Relaxed surfaces of Zr2Ta3Si4 (Pnma)

Miller indices refer to the conventional cell with roughly a = 6.7 Å, b = 12.9 Å, c = 6.9 Å. A slab's termination, or an adsorbate's site, needn't be the most stable one. Unless it was free, the lattice is the bulk crystal's, which may come from another functional.

A (010) slab (16 Si, 12 Ta and 8 Zr atoms), relaxed in r2SCAN:
36
Lattice="6.6757 0 0 0 6.8354 0 0 0 27.0259" pbc="T T F"
Si 4.43 0.149 7.556
Si 1.092 3.269 7.556
Zr 3.307 4.618 8.377
Zr 6.645 5.635 8.377
Ta 2.309 1.214 8.584
Ta 5.647 2.204 8.584
Si 0.289 0.802 10.216
Si 3.627 2.616 10.216
Ta 4.442 0.027 10.312
Ta 1.104 3.391 10.312
Si 5.308 4.31 10.251
Si 1.971 5.944 10.251
Ta 2.263 1.201 11.893
Ta 5.6 2.217 11.893
Zr 3.352 4.589 12.248
Zr 0.014 5.664 12.248
Si 4.473 0.239 13.022
Si 1.135 3.178 13.022
Si 5.541 3.657 14.004
Si 2.203 6.596 14.004
Zr 6.662 1.171 14.778
Zr 3.324 2.247 14.778
Ta 1.075 4.619 15.133
Ta 4.413 5.634 15.133
Ta 5.571 3.445 16.714
Ta 2.234 6.808 16.714
Si 4.705 0.892 16.775
Si 1.367 2.526 16.775
Si 3.049 4.22 16.81
Si 6.387 6.033 16.81
Ta 1.029 4.631 18.442
Ta 4.367 5.622 18.442
Zr 0.031 1.2 18.649
Zr 3.369 2.218 18.649
Si 5.584 3.567 19.47
Si 2.246 6.686 19.47

A (010) slab with Si4Zr2 beyond the crystal's formula (36 Si, 24 Ta and 18 Zr atoms), relaxed in r2SCAN:
78
Lattice="9.5545 0 0 0.2258 9.5519 0 0 0 30.4883" pbc="T T F"
Zr 8.875 8.733 7.909
Si 7.809 6.242 8.216
Si 8.364 1.816 8.257
Si 6.362 2.978 9.197
Si 1.664 7.886 9.226
Si 6.594 8.008 9.224
Si 1.859 3.334 9.262
Zr 8.84 3.969 10.016
Zr 0.861 0.873 10.082
Zr 5.796 5.537 10.08
Zr 4.141 8.685 10.161
Ta 7.128 0.707 10.263
Ta 4.049 2.466 10.295
Ta 2.397 5.61 10.317
Ta 8.94 7.239 10.354
Si 4.11 4.403 11.923
Si 2.76 0.787 11.986
Si 5.153 0.759 11.953
Si 8.821 2.053 11.984
Ta 6.44 3.141 11.995
Ta 1.702 3.196 12.026
Si 0.487 5.522 11.96
Si 7.64 5.542 12.021
Si 4.165 6.794 11.982
Ta 1.782 7.931 12.024
Ta 6.577 7.956 12.017
Si 9.022 9.2 11.987
Ta 7.115 0.786 13.617
Ta 4.054 2.455 13.623
Ta 2.46 5.549 13.63
Ta 8.952 7.223 13.637
Zr 0.838 0.836 14.006
Zr 8.819 3.965 14.005
Zr 5.704 5.597 13.993
Zr 4.152 8.745 13.994
Si 6.258 3.027 14.742
Si 6.712 8.137 14.742
Si 1.834 3.366 14.754
Si 1.604 7.805 14.751
Si 3.069 1.415 15.746
Si 8.176 1.746 15.738
Si 7.946 6.186 15.734
Si 3.522 6.525 15.747
Zr 5.628 0.807 16.494
Zr 4.076 3.955 16.495
Zr 0.961 5.587 16.483
Zr 8.942 8.716 16.482
Ta 0.828 2.329 16.852
Ta 7.32 4.003 16.859
Ta 5.727 7.097 16.866
Ta 2.666 8.766 16.872
Si 0.758 0.352 18.501
Ta 3.204 1.596 18.472
Ta 7.999 1.621 18.464
Si 5.615 2.758 18.506
Si 2.141 4.01 18.467
Si 9.293 4.029 18.529
Ta 3.341 6.411 18.493
Ta 8.078 6.355 18.463
Si 0.96 7.498 18.504
Si 4.627 8.793 18.535
Si 7.02 8.765 18.503
Si 5.67 5.148 18.565
Ta 0.841 2.313 20.135
Ta 7.383 3.942 20.171
Ta 5.731 7.086 20.193
Ta 2.653 8.845 20.226
Zr 5.639 0.867 20.328
Zr 3.984 4.015 20.408
Zr 8.919 8.679 20.407
Zr 0.94 5.583 20.472
Si 7.922 6.218 21.226
Si 3.186 1.543 21.265
Si 8.116 1.666 21.263
Si 3.419 6.574 21.291
Si 1.416 7.735 22.232
Si 1.971 3.309 22.273
Zr 0.905 0.819 22.579

A (010) slab with Si4Zr4 beyond the crystal's formula (36 Si, 24 Ta and 20 Zr atoms), relaxed in r2SCAN:
80
Lattice="6.6757 0 0 0 13.6709 0 0 0 30.4883" pbc="T T F"
Zr 3.379 11.464 7.818
Zr 0.043 12.458 7.817
Si 4.591 0.35 8.218
Si 1.257 9.896 8.221
Si 5.57 10.343 9.071
Si 2.23 13.582 9.07
Si 5.578 3.644 9.249
Si 2.239 6.619 9.254
Zr 6.654 1.178 10.024
Zr 3.317 9.079 10.028
Zr 3.409 2.228 10.093
Zr 0.065 8.027 10.1
Ta 0.998 4.628 10.32
Ta 4.339 5.635 10.321
Ta 1.094 11.463 10.331
Ta 4.432 12.463 10.331
Si 1.356 2.503 11.949
Si 3.039 4.218 11.943
Si 4.726 0.908 12.014
Ta 5.571 3.453 12.029
Si 6.376 6.038 11.95
Ta 2.233 6.802 12.034
Si 4.691 7.751 11.959
Si 1.387 9.349 12.019
Ta 5.6 10.283 11.978
Si 3.078 11.046 11.985
Si 6.417 12.881 11.982
Ta 2.263 13.644 11.972
Ta 1.07 4.609 13.616
Ta 4.411 5.634 13.623
Ta 1.093 11.451 13.64
Ta 4.43 12.483 13.635
Zr 0 1.19 14.005
Zr 3.316 2.259 13.991
Zr 6.653 7.996 13.995
Zr 3.337 9.063 14.009
Si 5.553 10.5 14.746
Si 2.215 13.441 14.744
Si 5.54 3.657 14.754
Si 2.204 6.578 14.753
Si 4.472 0.257 15.735
Si 1.136 3.178 15.735
Si 4.461 7.065 15.745
Si 1.122 10.006 15.743
Zr 3.359 4.577 16.497
Zr 0 5.646 16.484
Zr 3.339 11.443 16.479
Zr 0.022 12.51 16.494
Ta 5.583 9.055 16.849
Ta 2.265 1.202 16.865
Ta 5.606 2.227 16.872
Ta 2.246 8.023 16.854
Ta 4.442 0.033 18.454
Si 0.3 0.797 18.538
Si 3.636 2.617 18.546
Ta 1.104 3.383 18.46
Si 5.32 4.332 18.539
Si 1.95 5.928 18.475
Ta 4.413 6.863 18.516
Si 0.259 7.626 18.506
Si 3.598 9.46 18.504
Ta 1.075 10.223 18.511
Si 5.289 11.157 18.47
Si 1.985 12.755 18.53
Ta 2.337 1.2 20.167
Ta 5.678 2.208 20.169
Ta 2.243 8.044 20.157
Ta 5.581 9.044 20.157
Zr 3.266 4.608 20.395
Zr 6.611 12.48 20.389
Zr 0.022 5.657 20.464
Zr 3.359 11.427 20.46
Si 4.436 0.216 21.234
Si 1.097 3.192 21.239
Si 4.446 6.924 21.418
Si 1.106 10.163 21.417
Si 2.084 6.485 22.271
Si 5.419 10.61 22.267
Zr 6.632 8.048 22.671
Zr 3.297 9.043 22.67

A (010) slab with Si2 beyond the crystal's formula (34 Si, 24 Ta and 16 Zr atoms), relaxed in r2SCAN:
74
Lattice="6.6757 0 0 0 13.6709 0 0 0 29.0249" pbc="T T F"
Si 4.397 7.235 7.59
Si 2.223 6.704 8.474
Si 5.581 10.473 8.544
Si 5.631 3.556 8.556
Si 2.249 13.536 8.559
Zr 6.628 8.04 9.287
Zr 0.046 1.207 9.399
Zr 3.397 2.231 9.386
Zr 3.37 9.08 9.385
Ta 4.379 5.606 9.521
Ta 1.103 4.598 9.578
Ta 1.003 11.495 9.585
Ta 4.366 12.476 9.596
Si 3.065 4.224 11.239
Si 6.404 6.032 11.162
Si 1.339 9.352 11.213
Si 3.038 11.064 11.21
Si 6.38 12.878 11.237
Si 4.711 0.903 11.271
Si 1.389 2.526 11.27
Ta 5.595 3.439 11.324
Ta 2.235 6.81 11.278
Si 4.707 7.727 11.267
Ta 5.565 10.288 11.305
Ta 2.236 13.649 11.325
Ta 1.078 4.626 12.894
Ta 4.431 5.643 12.875
Ta 1.064 11.452 12.889
Ta 4.407 12.466 12.902
Zr 6.665 8.015 13.244
Zr 3.313 9.089 13.24
Zr 6.667 1.169 13.263
Zr 3.328 2.239 13.271
Si 5.545 3.657 14.021
Si 2.212 6.604 14.003
Si 5.539 10.49 14.024
Si 2.202 13.423 14.035
Si 4.463 0.231 15.022
Si 1.13 3.178 15.004
Si 4.473 7.084 14.989
Si 1.137 10.016 15.001
Zr 3.348 4.596 15.754
Zr 0.009 5.666 15.762
Zr 3.362 11.417 15.785
Zr 0.011 12.492 15.781
Ta 2.245 1.193 16.15
Ta 5.597 2.209 16.131
Ta 2.268 8.04 16.123
Ta 5.611 9.054 16.136
Ta 4.441 0.026 17.747
Ta 1.081 3.396 17.701
Ta 4.44 6.858 17.7
Ta 1.111 10.218 17.72
Si 3.61 2.611 17.786
Si 5.287 4.309 17.755
Si 1.965 5.932 17.754
Si 0.296 7.628 17.788
Si 3.638 9.443 17.814
Si 5.337 11.154 17.812
Si 1.969 12.78 17.758
Si 0.271 0.803 17.863
Ta 5.573 2.237 19.447
Ta 2.31 8.03 19.429
Ta 5.673 9.011 19.44
Ta 2.297 1.23 19.503
Zr 3.279 4.604 19.638
Zr 6.629 5.629 19.626
Zr 3.306 11.426 19.64
Zr 0.048 12.466 19.738
Si 1.045 3.28 20.469
Si 4.427 6.971 20.466
Si 1.095 10.033 20.481
Si 4.453 0.132 20.551
Si 2.278 13.271 21.435

A (010) slab with Si4Ta5 beyond the crystal's formula (32 Si, 26 Ta and 14 Zr atoms), relaxed in r2SCAN:
72
Lattice="6.8354 0 0 0 13.3515 0 0 0 27.0259" pbc="T T F"
Si 3.243 12.28 7.548
Si 0.032 2.318 7.591
Si 3.345 5.468 7.595
Si 0.174 8.9 7.553
Zr 5.584 0.066 8.382
Zr 5.651 6.699 8.377
Zr 4.616 10.036 8.358
Ta 2.204 1.106 8.565
Ta 4.604 3.364 8.618
Ta 1.239 4.348 8.603
Ta 2.256 7.665 8.567
Ta 1.213 11.03 8.569
Si 0.826 6.394 10.208
Si 4.323 8.042 10.25
Si 2.616 9.713 10.201
Si 5.936 11.385 10.232
Si 0.797 13.071 10.186
Si 4.293 1.37 10.282
Ta 0.01 2.239 10.32
Si 2.616 3.051 10.26
Si 5.962 4.718 10.261
Ta 3.409 5.563 10.327
Ta 0.034 8.909 10.301
Ta 3.379 12.25 10.293
Ta 2.206 1.069 11.892
Ta 1.201 4.424 11.902
Ta 2.224 7.76 11.898
Ta 1.197 11.089 11.881
Zr 5.674 6.664 12.247
Zr 4.59 10 12.245
Zr 5.661 13.331 12.243
Zr 4.589 3.324 12.268
Si 0.236 2.203 13.016
Si 3.185 5.551 13.028
Si 0.239 8.884 13.021
Si 3.174 12.211 13.012
Si 3.65 1.124 13.998
Si 6.6 4.473 14.01
Si 3.662 7.817 14.014
Si 6.596 11.143 14.005
Zr 1.162 0.012 14.779
Zr 2.247 3.352 14.758
Zr 1.175 6.696 14.783
Zr 2.246 10.027 14.781
Ta 5.634 2.252 15.124
Ta 4.629 5.607 15.134
Ta 5.639 8.938 15.145
Ta 4.611 12.267 15.128
Ta 3.426 1.113 16.699
Ta 6.826 4.436 16.706
Si 2.543 5.305 16.744
Ta 3.457 7.777 16.733
Ta 6.801 11.118 16.725
Si 6.009 0.282 16.818
Si 0.874 1.958 16.765
Si 4.22 3.625 16.766
Si 6.038 6.956 16.84
Si 0.9 8.642 16.793
Si 4.219 10.314 16.825
Si 2.513 11.985 16.776
Ta 5.596 2.327 18.423
Ta 2.231 3.312 18.408
Ta 4.632 5.569 18.461
Ta 5.622 8.998 18.457
Ta 4.579 12.362 18.459
Zr 1.251 6.61 18.644
Zr 1.185 13.329 18.649
Zr 2.22 9.991 18.668
Si 3.49 1.208 19.431
Si 6.803 4.358 19.435
Si 3.593 7.747 19.478
Si 6.662 11.128 19.473

A (010) slab with Si6Zr4 beyond the crystal's formula (38 Si, 24 Ta and 20 Zr atoms), relaxed in r2SCAN:
82
Lattice="9.5545 0 0 0.2258 9.5519 0 0 0 30.4883" pbc="T T F"
Zr 5.656 0.876 7.84
Zr 4.008 4.002 7.882
Si 3.022 1.353 8.199
Si 8.144 1.905 8.201
Si 3.735 6.621 8.238
Si 6.35 3.213 9.101
Si 1.816 3.212 9.193
Si 1.679 7.757 9.193
Si 6.704 8.118 9.223
Zr 0.867 0.778 10.007
Zr 4.142 8.758 10.042
Zr 8.853 3.902 10.098
Zr 5.74 5.642 10.092
Ta 7.077 0.851 10.339
Ta 2.462 5.497 10.255
Ta 8.923 7.233 10.301
Ta 4.123 2.429 10.357
Si 0.5 5.54 11.94
Si 9.024 9.18 11.919
Si 5.157 0.745 12.014
Si 2.736 0.766 12
Si 8.848 2.035 12.006
Ta 1.712 3.181 11.986
Ta 6.451 3.165 12.004
Si 4.14 4.422 11.984
Si 7.656 5.557 11.973
Si 4.156 6.825 11.994
Ta 1.777 7.913 11.992
Ta 6.597 7.974 12.007
Ta 7.147 0.776 13.632
Ta 4.05 2.452 13.643
Ta 2.454 5.555 13.617
Ta 8.948 7.221 13.623
Zr 0.828 0.824 14.009
Zr 8.82 3.98 14.004
Zr 5.73 5.611 14
Zr 4.145 8.74 14.02
Si 6.268 3.032 14.75
Si 1.823 3.364 14.745
Si 1.588 7.795 14.745
Si 6.727 8.143 14.744
Si 3.053 1.409 15.744
Si 8.192 1.757 15.744
Si 7.957 6.188 15.743
Si 3.513 6.52 15.738
Zr 5.635 0.812 16.468
Zr 4.05 3.94 16.489
Zr 0.96 5.572 16.485
Zr 8.953 8.728 16.48
Ta 5.73 7.1 16.845
Ta 0.832 2.331 16.866
Ta 7.327 3.997 16.871
Ta 2.634 8.776 16.856
Ta 3.184 1.578 18.481
Ta 8.004 1.639 18.497
Si 5.624 2.727 18.494
Si 2.124 3.995 18.515
Si 9.281 4.012 18.548
Si 5.641 5.13 18.505
Ta 3.329 6.386 18.484
Ta 8.068 6.371 18.502
Si 0.932 7.517 18.482
Si 4.623 8.806 18.474
Si 7.044 8.785 18.489
Si 0.757 0.371 18.57
Ta 5.657 7.123 20.131
Ta 2.703 8.701 20.149
Ta 0.858 2.319 20.187
Ta 7.318 4.055 20.233
Zr 5.638 0.794 20.446
Zr 4.04 3.91 20.396
Zr 0.927 5.649 20.391
Zr 8.913 8.773 20.481
Si 3.076 1.434 21.266
Si 8.101 1.794 21.295
Si 7.964 6.34 21.296
Si 3.43 6.339 21.387
Si 6.046 2.93 22.25
Si 1.636 7.647 22.287
Si 6.758 8.199 22.29
Zr 5.772 5.55 22.607
Zr 4.125 8.676 22.648

A (010) slab with Si8Ta10 beyond the crystal's formula (32 Si, 28 Ta and 12 Zr atoms), relaxed in r2SCAN:
72
Lattice="6.6757 0 0 0 13.6709 0 0 0 27.0259" pbc="T T F"
Si 4.333 0.046 7.592
Si 0.994 3.372 7.592
Si 4.563 6.941 7.588
Si 1.228 10.148 7.587
Zr 3.28 4.642 8.377
Zr 6.615 12.442 8.379
Ta 2.254 1.256 8.571
Ta 5.585 2.169 8.569
Ta 6.654 5.642 8.606
Ta 2.352 7.991 8.571
Ta 5.7 9.091 8.573
Ta 3.314 11.452 8.607
Si 0.255 0.807 10.203
Si 3.597 2.614 10.211
Si 5.288 4.295 10.244
Si 0.315 7.65 10.221
Si 3.65 9.436 10.211
Si 1.946 12.796 10.243
Ta 4.42 0.017 10.313
Ta 1.084 3.4 10.313
Si 1.972 5.941 10.28
Ta 4.464 6.854 10.31
Ta 1.123 10.234 10.31
Si 5.306 11.145 10.28
Ta 2.241 1.197 11.89
Ta 5.581 2.22 11.894
Ta 2.269 8.041 11.895
Ta 5.602 9.05 11.892
Zr 3.355 4.588 12.249
Zr 0.011 12.503 12.246
Zr 0.018 5.669 12.265
Zr 3.35 11.419 12.26
Si 4.46 0.238 13.018
Si 1.129 3.178 13.02
Si 4.475 7.072 13.018
Si 1.129 10.019 13.016
Si 5.547 3.658 14.006
Si 2.216 6.598 14.008
Si 5.547 10.488 14.01
Si 2.201 13.434 14.008
Zr 6.658 1.166 14.761
Zr 3.32 2.248 14.777
Zr 6.664 8.003 14.78
Zr 3.326 9.087 14.765
Ta 1.095 4.616 15.132
Ta 4.435 5.638 15.136
Ta 1.074 11.456 15.134
Ta 4.406 12.466 15.131
Si 4.704 0.895 16.746
Ta 5.592 3.435 16.713
Ta 2.255 6.818 16.713
Si 1.37 9.361 16.746
Ta 5.552 10.272 16.716
Ta 2.212 13.652 16.716
Si 1.388 2.541 16.782
Si 3.079 4.221 16.815
Si 6.421 6.028 16.823
Si 4.729 7.71 16.783
Si 3.026 11.07 16.815
Si 6.361 12.857 16.805
Ta 0.022 1.193 18.42
Ta 3.361 9.054 18.419
Ta 1.09 4.667 18.457
Ta 4.422 5.58 18.455
Ta 0.976 11.415 18.453
Ta 4.324 12.516 18.455
Zr 3.396 2.193 18.649
Zr 0.061 8.064 18.647
Si 5.682 3.463 19.434
Si 2.342 6.789 19.434
Si 5.448 10.358 19.439
Si 2.113 13.565 19.438

A (010) slab with Si12Ta15 beyond the crystal's formula (32 Si, 30 Ta and 10 Zr atoms), relaxed in r2SCAN:
72
Lattice="6.8354 0 0 0 13.3515 0 0 0 27.0259" pbc="T T F"
Si 0.075 2.322 7.579
Si 3.439 5.559 7.615
Si 6.825 8.852 7.621
Si 3.295 12.152 7.584
Zr 5.602 0.056 8.369
Ta 2.25 1.071 8.549
Ta 4.639 3.38 8.61
Ta 1.267 4.395 8.574
Ta 5.594 6.745 8.625
Ta 2.239 7.72 8.582
Ta 4.589 10.03 8.609
Ta 1.192 10.966 8.571
Si 2.625 3.051 10.229
Si 0.817 6.402 10.215
Si 2.595 9.72 10.238
Si 5.94 11.398 10.241
Si 0.821 13.066 10.161
Si 4.311 1.377 10.263
Ta 0.029 2.244 10.294
Si 5.972 4.729 10.262
Ta 3.413 5.573 10.326
Si 4.291 8.064 10.301
Ta 6.835 8.907 10.325
Ta 3.393 12.242 10.296
Ta 2.213 1.085 11.884
Ta 1.202 4.424 11.893
Ta 2.216 7.76 11.908
Ta 1.192 11.107 11.886
Zr 5.669 13.336 12.23
Zr 4.591 3.327 12.261
Zr 5.673 6.658 12.273
Zr 4.584 10 12.268
Si 0.235 2.209 13.007
Si 3.181 5.547 13.031
Si 0.235 8.889 13.022
Si 3.18 12.228 13.003
Si 3.655 1.129 13.995
Si 6.6 4.467 14.019
Si 3.656 7.799 14.023
Si 6.601 11.138 14.004
Zr 1.163 0.018 14.753
Zr 2.244 3.349 14.765
Zr 1.167 6.691 14.796
Zr 2.252 10.027 14.758
Ta 5.634 2.251 15.133
Ta 4.623 5.591 15.142
Ta 5.643 8.92 15.14
Ta 4.62 12.267 15.118
Ta 3.422 1.102 16.7
Ta 6.806 4.432 16.732
Ta 3.442 7.786 16.73
Ta 0.001 11.12 16.7
Si 2.544 11.963 16.724
Si 6.018 0.274 16.811
Si 0.864 1.946 16.764
Si 4.211 3.625 16.797
Si 2.524 5.299 16.763
Si 0.895 8.629 16.785
Si 4.241 10.307 16.788
Si 6.014 6.961 16.865
Ta 2.196 3.296 18.416
Ta 2.246 9.997 18.417
Ta 4.597 12.308 18.443
Ta 1.241 13.283 18.401
Ta 5.568 2.28 18.452
Ta 4.585 5.605 18.477
Ta 5.644 9.061 18.455
Zr 1.233 6.62 18.657
Si 3.397 1.117 19.411
Si 6.76 4.353 19.447
Si 3.54 7.875 19.442
Si 0.01 11.175 19.405
